Relaxed structures: Imm2 SrSi6N8(010) on Fm-3m Rb2S(111)

2 cells of SrSi6N8(010) on 3 of Rb2S(111), with [10-1] along [1-21]; the film is strained by +4.1% and −1.7% in the plane and −0.7% along its normal. The learned potential PET-MAD placed the film on the substrate, for up to three pairs of terminations. DFT then relaxed up to 6 Å on each side of the interface, with the rest of the substrate held and the rest of the film rigid, and the same atoms of each slab alone.

The interface (64 N, 30 Rb, 15 S, 48 Si and 8 Sr atoms), relaxed in r2SCAN+rVV10:
165
Lattice="0 9.4512 0 -8.185 -4.7256 0 0 0 53.76" pbc="T T F"
Rb -5.457 -3.144 6.697
Rb -2.728 1.581 6.697
Rb 0 6.307 6.697
S -8.183 -1.562 7.862
S -2.727 -1.562 7.862
S -5.455 3.163 7.862
Rb -8.183 -4.721 9.02
Rb -5.455 0.004 9.02
Rb -2.727 4.73 9.02
Rb -2.728 -1.575 11.243
Rb -5.457 3.15 11.243
Rb 0 3.15 11.243
S -5.457 0 12.357
S 0 0 12.357
S -2.728 4.726 12.357
Rb -5.457 -3.15 13.47
Rb -2.728 1.575 13.47
Rb 0 6.301 13.47
Rb -5.457 0 15.698
Rb 0 0 15.698
Rb -2.728 4.726 15.698
S -5.457 -3.15 16.812
S -2.728 1.575 16.812
S 0 6.301 16.812
Rb -2.728 -1.575 17.926
Rb -5.457 3.15 17.926
Rb 0 3.15 17.926
Rb -5.457 -3.15 20.153
Rb -2.728 1.575 20.153
Rb 0 6.301 20.153
S -2.728 -1.575 21.267
S -5.457 3.15 21.267
S 0 3.15 21.267
Rb -0.005 0.005 22.362
Rb -5.469 0 22.453
Rb -2.733 4.74 22.453
Rb -2.774 -1.547 24.699
Rb -5.462 3.165 24.688
Rb -0.039 3.193 24.7
S -0.029 0.028 25.639
S -5.519 0.022 25.953
S -2.766 4.79 25.956
Rb -2.694 1.571 26.911
Rb -8.157 1.712 26.932
Rb -5.55 6.231 26.924
N -7.034 2.347 29.648
N -5.514 4.98 29.65
N -2.931 -0.008 29.7
N -1.424 2.604 29.7
N -4.188 2.458 29.822
N -0.093 0.095 29.866
Si -5.65 1.599 30.105
Si -4.173 4.154 30.102
Si -1.555 -0.728 30.193
Si -2.728 1.616 30.248
Si -0.111 1.773 30.194
Si -6.801 3.967 30.182
Sr -4.661 -1.948 31.287
Sr -0.611 5.066 31.291
N -7.315 -2.415 31.419
N -5.617 0.538 31.39
N -3.238 4.656 31.389
N -1.531 7.604 31.419
Si -2.688 1.594 32.615
Si -6.769 3.95 32.58
Si -7.959 -2.904 32.925
Si -5.531 1.324 32.901
Si -3.875 4.19 32.901
Si -1.431 8.408 32.923
N -0.032 0.06 33.12
N -4.133 2.427 33.138
N -2.796 -0.033 33.272
N -6.894 2.331 33.262
N -1.332 2.502 33.269
N -5.428 4.868 33.259
N -6.891 -2.397 34.195
N -5.432 0.134 34.17
N -2.793 4.699 34.17
N -1.336 7.231 34.194
N -4.116 -2.306 34.301
N -0.023 4.782 34.301
Si -3.881 -0.558 34.53
Si -7.967 1.806 34.528
Si -1.418 3.701 34.531
Si -5.508 6.058 34.529
Si -6.775 -0.773 34.828
Si -2.682 6.315 34.828
N -3.254 -0.122 36.02
Sr -0.65 0.399 36.017
N -7.346 2.241 36.02
Sr -4.743 2.762 36.017
N -1.464 2.936 36.019
N -5.556 5.299 36.019
Si -6.775 -0.772 37.216
Si -2.683 6.316 37.216
Si -3.881 -0.554 37.51
Si -7.973 1.809 37.51
Si -1.428 3.698 37.507
Si -5.52 6.061 37.507
N -4.122 -2.307 37.746
N -0.03 4.782 37.746
N -6.897 -2.393 37.858
N -5.431 0.142 37.857
N -2.805 4.695 37.858
N -1.338 7.231 37.857
N -2.804 -0.031 38.784
N -6.897 2.332 38.784
N -1.341 2.506 38.782
N -5.434 4.869 38.782
N -0.027 0.058 38.894
N -4.12 2.421 38.894
Si -7.975 -2.914 39.131
Si -5.518 1.335 39.131
Si -3.883 4.174 39.131
Si -1.426 8.424 39.131
Si -2.682 1.589 39.428
Si -6.775 3.952 39.428
N -7.346 -2.485 40.62
Sr -4.743 -1.964 40.617
N -5.556 0.573 40.619
N -3.254 4.603 40.62
Sr -0.65 5.125 40.617
N -1.464 7.662 40.619
Si -2.683 1.591 41.816
Si -6.775 3.954 41.816
Si -7.971 -2.924 42.105
Si -5.509 1.337 42.103
Si -3.879 4.165 42.105
Si -1.417 8.426 42.103
N -0.023 0.055 42.353
N -4.115 2.418 42.353
N -2.796 -0.03 42.453
N -6.888 2.333 42.453
N -1.337 2.499 42.458
N -5.429 4.862 42.458
N -6.896 -2.396 43.375
N -5.431 0.144 43.375
N -2.804 4.693 43.375
N -1.338 7.232 43.375
N -4.125 -2.303 43.512
N -0.032 4.786 43.512
Si -3.875 -0.541 43.707
Si -7.967 1.822 43.707
Si -1.433 3.69 43.71
Si -5.525 6.053 43.71
Si -6.769 -0.774 44.044
Si -2.677 6.314 44.044
N -3.228 -0.065 45.22
N -7.32 2.297 45.22
N -1.518 2.896 45.224
N -5.611 5.258 45.224
Sr -0.59 0.383 45.283
Sr -4.682 2.745 45.283
Si -5.654 -3.077 46.442
Si -4.214 -0.587 46.439
Si -1.561 4.012 46.442
Si -0.122 6.501 46.439
Si -6.816 -0.747 46.483
Si -2.723 6.341 46.483
N -4.194 -2.259 46.813
N -0.102 4.83 46.813
N -7.032 -2.385 46.97
N -5.504 0.26 46.965
N -2.94 4.703 46.97
N -1.412 7.349 46.965

The strained slab of Imm2 SrSi6N8(010) alone (64 N, 48 Si and 8 Sr atoms), relaxed in r2SCAN+rVV10:
120
Lattice="0 9.4512 0 -8.185 -4.7256 0 0 0 30.72" pbc="T T F"
N -2.954 -0.011 6.707
N -7.046 2.352 6.707
N -1.429 2.63 6.71
N -5.522 4.992 6.71
N -0.114 0.109 6.883
N -4.206 2.472 6.882
Si -1.577 -0.713 7.223
Si -5.67 1.65 7.223
Si -2.731 1.62 7.213
Si -0.133 1.787 7.225
Si -6.824 3.983 7.213
Si -4.226 4.15 7.225
Sr -4.683 -1.982 8.339
Sr -0.59 5.106 8.339
N -7.332 -2.411 8.449
N -5.635 0.532 8.448
N -3.24 4.678 8.449
N -1.542 7.62 8.448
Si -2.689 1.596 9.623
Si -6.781 3.959 9.623
Si -7.972 -2.894 9.957
Si -5.536 1.327 9.956
Si -3.879 4.194 9.957
Si -1.443 8.416 9.956
N -0.043 0.068 10.157
N -4.136 2.431 10.157
N -2.807 -0.024 10.303
N -6.899 2.338 10.303
N -1.344 2.51 10.301
N -5.436 4.873 10.301
N -6.896 -2.388 11.223
N -5.438 0.144 11.222
N -2.804 4.7 11.223
N -1.345 7.232 11.222
N -4.123 -2.301 11.334
N -0.03 4.788 11.334
Si -3.884 -0.551 11.568
Si -7.977 1.812 11.568
Si -1.425 3.703 11.569
Si -5.517 6.066 11.569
Si -6.783 -0.767 11.868
Si -2.69 6.321 11.868
N -3.262 -0.116 13.06
Sr -0.658 0.405 13.057
N -7.354 2.247 13.06
Sr -4.751 2.768 13.057
N -1.472 2.942 13.058
N -5.564 5.305 13.058
Si -6.783 -0.766 14.255
Si -2.691 6.322 14.255
Si -3.889 -0.548 14.549
Si -7.981 1.815 14.549
Si -1.436 3.704 14.546
Si -5.528 6.067 14.546
N -4.13 -2.301 14.785
N -0.038 4.788 14.785
N -6.905 -2.387 14.897
N -5.439 0.149 14.897
N -2.813 4.701 14.897
N -1.346 7.237 14.897
N -2.812 -0.025 15.823
N -6.905 2.338 15.823
N -1.349 2.513 15.821
N -5.442 4.875 15.821
N -0.035 0.065 15.934
N -4.128 2.427 15.934
Si -7.983 -2.908 16.17
Si -5.526 1.341 16.17
Si -3.891 4.18 16.17
Si -1.434 8.43 16.17
Si -2.69 1.596 16.468
Si -6.783 3.958 16.468
N -7.354 -2.479 17.66
Sr -4.751 -1.958 17.657
N -5.564 0.579 17.659
N -3.262 4.61 17.66
Sr -0.658 5.131 17.657
N -1.472 7.668 17.659
Si -2.691 1.597 18.855
Si -6.783 3.96 18.855
Si -7.979 -2.917 19.144
Si -5.517 1.344 19.142
Si -3.887 4.171 19.144
Si -1.424 8.432 19.142
N -0.031 0.061 19.392
N -4.123 2.424 19.392
N -2.804 -0.024 19.493
N -6.896 2.339 19.493
N -1.345 2.505 19.497
N -5.437 4.868 19.497
N -6.904 -2.389 20.414
N -5.438 0.15 20.414
N -2.812 4.699 20.414
N -1.346 7.238 20.414
N -4.133 -2.297 20.551
N -0.04 4.792 20.551
Si -3.883 -0.534 20.746
Si -7.975 1.828 20.746
Si -1.441 3.696 20.749
Si -5.533 6.059 20.749
Si -6.777 -0.768 21.083
Si -2.685 6.32 21.083
N -3.235 -0.059 22.259
Sr -0.598 0.389 22.322
N -7.328 2.304 22.259
Sr -4.69 2.752 22.322
N -1.526 2.902 22.263
N -5.619 5.265 22.263
Si -5.662 -3.071 23.481
Si -6.824 -0.741 23.522
Si -4.222 -0.581 23.478
Si -1.569 4.018 23.481
Si -2.731 6.347 23.522
Si -0.13 6.508 23.478
N -4.202 -2.253 23.852
N -0.109 4.836 23.852
N -7.04 -2.379 24.009
N -5.512 0.266 24.004
N -2.948 4.709 24.009
N -1.419 7.355 24.004
